Relaxed structures: Fm-3m Al(111) on C2/c Nb2O5(100)

4 cells of Al(111) on 1 of Nb2O5(100), with [1-21] along [010]; the film is strained by −0.1% and −1.4% in the plane and +0.8% along its normal. The learned potential PET-MAD placed the film on the substrate, for up to three pairs of terminations. DFT then relaxed up to 6 Å on each side of the interface, with the rest of the substrate held and the rest of the film rigid, and the same atoms of each slab alone.

The interface (Al24Nb12O30), relaxed in r2SCAN+rVV10:
66
Lattice="4.868 0 0 0 5.5447 0 0 0 44.8" pbc="T T F"
O 4.728 2.349 6.723
O 0.142 5.122 6.727
Nb 3.782 0.767 7.525
O 2.331 2.125 7.509
Nb 1.077 3.539 7.524
O 2.537 4.896 7.506
O 4.353 0.87 9.315
O 0.513 3.641 9.316
O 2.152 0.005 10.652
O 2.714 2.777 10.652
Nb 3.685 1.32 11.053
Nb 1.184 4.093 11.053
O 0.352 2.2 11.859
O 4.516 4.972 11.859
O 2.786 1.142 12.95
O 2.082 3.915 12.95
Nb 1.259 2.033 13.766
Nb 3.609 4.805 13.766
O 0.276 0.571 14.148
O 4.592 3.344 14.148
O 1.948 2.5 15.488
O 2.92 5.272 15.488
O 4.592 1.657 16.827
O 0.276 4.429 16.827
Nb 3.609 0.195 17.209
Nb 1.259 2.967 17.209
O 2.082 1.086 18.025
O 2.786 3.858 18.025
O 4.525 0.037 19.121
O 0.343 2.809 19.12
Nb 1.187 0.951 19.914
Nb 3.679 3.723 19.91
O 2.681 2.269 20.343
O 2.186 5.042 20.344
O 0.442 1.328 21.698
O 4.424 4.1 21.695
O 2.528 0.191 23.311
O 2.332 2.963 23.313
Nb 1.142 1.477 23.406
Nb 3.718 4.25 23.398
O 0.066 0.014 24.385
O 4.79 2.794 24.389
Al 0.051 0.026 26.22
Al 0.029 2.807 26.221
Al 2.434 1.424 26.565
Al 2.454 4.194 26.578
Al 4.162 1.42 28.726
Al 1.691 0.042 28.804
Al 1.689 2.801 28.806
Al 4.151 4.194 28.759
Al 3.308 0.035 31.102
Al 0.874 1.422 31.102
Al 3.308 2.808 31.102
Al 0.874 4.194 31.102
Al 0.062 0.035 33.417
Al 2.497 1.422 33.417
Al 0.062 2.808 33.417
Al 2.497 4.194 33.417
Al 1.681 0.031 35.725
Al 4.115 1.417 35.725
Al 1.681 2.803 35.725
Al 4.115 4.189 35.725
Al 3.298 0.025 38.054
Al 0.864 1.411 38.054
Al 3.298 2.797 38.054
Al 0.864 4.183 38.054

The strained slab of Fm-3m Al(111) alone (Al24), relaxed in r2SCAN+rVV10:
24
Lattice="4.868 0 0 0 5.5447 0 0 0 25.6" pbc="T T F"
Al 0.066 0.023 7.005
Al 2.5 1.409 7.005
Al 0.066 2.795 7.005
Al 2.5 4.181 7.005
Al 1.687 0.02 9.335
Al 4.121 1.407 9.335
Al 1.687 2.793 9.335
Al 4.121 4.179 9.335
Al 3.298 0.022 11.643
Al 0.864 1.408 11.643
Al 3.298 2.794 11.643
Al 0.864 4.181 11.643
Al 0.053 0.022 13.957
Al 2.487 1.408 13.957
Al 0.053 2.794 13.957
Al 2.487 4.181 13.957
Al 1.672 0.017 16.266
Al 4.106 1.404 16.266
Al 1.672 2.79 16.266
Al 4.106 4.176 16.266
Al 3.288 0.011 18.595
Al 0.855 1.397 18.595
Al 3.288 2.784 18.595
Al 0.855 4.17 18.595
